Relaxed structures from a DFT study of gaseous Rh(C5Me5)(C2H4); name: (ethylene)(pentamethylcyclopentadienyl)rhodium

They can include metastable forms and fragments. An ion may have rearranged or come apart. Learned potentials proposed many of the starting structures.

The neutral form of Rh(C5Me5)(C2H4) (12 C, 19 H and 1 Rh atoms, singlet), relaxed in ωB97X-D3(BJ):
32
pbc="F F F"
Rh -0.186 -1.106 0.362
C -0.723 1.379 2.584
C -0.255 0.981 1.214
C 1.136 0.644 0.892
C 2.253 0.661 1.895
C 1.233 0.381 -0.484
C 2.465 0.094 -1.289
C -0.131 0.424 -1.009
C -0.501 0.275 -2.455
C -1.02 0.928 0.037
C -2.462 1.294 -0.15
H -0.308 0.714 3.357
H -0.402 2.406 2.828
H -1.818 1.339 2.662
H 1.954 0.171 2.835
H 3.142 0.139 1.515
H 2.546 1.695 2.143
H 2.276 -0.682 -2.045
H 3.288 -0.259 -0.651
H 2.813 0.999 -1.818
H -1.545 -0.052 -2.566
H -0.389 1.237 -2.985
H 0.141 -0.463 -2.956
H -2.965 0.595 -0.835
H -3.007 1.272 0.804
H -2.562 2.309 -0.574
C -0.095 -2.907 -0.64
C -1.457 -2.577 -0.327
H 0.276 -2.835 -1.669
H 0.404 -3.691 -0.051
H -2.146 -2.247 -1.113
H -1.954 -3.12 0.489

The cation of Rh(C5Me5)(C2H4) (12 C, 19 H and 1 Rh atoms, charge +1, doublet), relaxed in ωB97X-D3(BJ):
32
pbc="F F F"
Rh 0.041 -1.126 0.372
C -0.808 1.334 2.485
C -0.222 0.94 1.167
C 1.168 0.652 0.906
C 2.264 0.698 1.927
C 1.354 0.443 -0.509
C 2.66 0.242 -1.21
C 0.056 0.414 -1.1
C -0.258 0.259 -2.554
C -0.929 0.728 -0.053
C -2.391 0.94 -0.285
H -0.281 0.857 3.323
H -0.723 2.425 2.62
H -1.872 1.071 2.55
H 1.905 0.396 2.92
H 3.105 0.047 1.649
H 2.652 1.727 2.012
H 2.54 -0.348 -2.129
H 3.393 -0.263 -0.567
H 3.085 1.219 -1.494
H -1.252 -0.18 -2.711
H -0.255 1.25 -3.036
H 0.487 -0.366 -3.065
H -2.768 0.312 -1.103
H -2.98 0.731 0.618
H -2.567 1.991 -0.568
C -0.71 -2.802 -0.82
C -1.649 -2.5 0.152
H -0.846 -2.493 -1.86
H 0.025 -3.599 -0.652
H -2.559 -1.943 -0.086
H -1.665 -3.058 1.098

The anion of Rh(C5Me5)(C2H4) (12 C, 19 H and 1 Rh atoms, charge -1, doublet), relaxed in ωB97X-D3(BJ):
32
pbc="F F F"
Rh -0.221 -1.148 0.236
C -0.79 1.286 2.525
C -0.268 0.936 1.16
C 1.099 0.607 0.847
C 2.232 0.555 1.835
C 1.203 0.452 -0.57
C 2.46 0.178 -1.346
C -0.095 0.686 -1.138
C -0.431 0.68 -2.602
C -1.002 0.981 -0.065
C -2.449 1.356 -0.223
H -0.295 0.688 3.307
H -0.63 2.355 2.775
H -1.87 1.086 2.602
H 1.896 0.156 2.805
H 3.041 -0.1 1.479
H 2.671 1.556 2.023
H 2.252 -0.443 -2.231
H 3.193 -0.369 -0.734
H 2.947 1.11 -1.699
H -1.476 0.373 -2.768
H -0.299 1.675 -3.071
H 0.205 -0.031 -3.153
H -2.916 0.797 -1.049
H -3.021 1.121 0.687
H -2.582 2.436 -0.433
C -0.064 -3.135 -0.326
C -1.442 -2.804 0
H 0.216 -3.32 -1.375
H 0.498 -3.775 0.373
H -2.191 -2.737 -0.804
H -1.87 -3.209 0.932
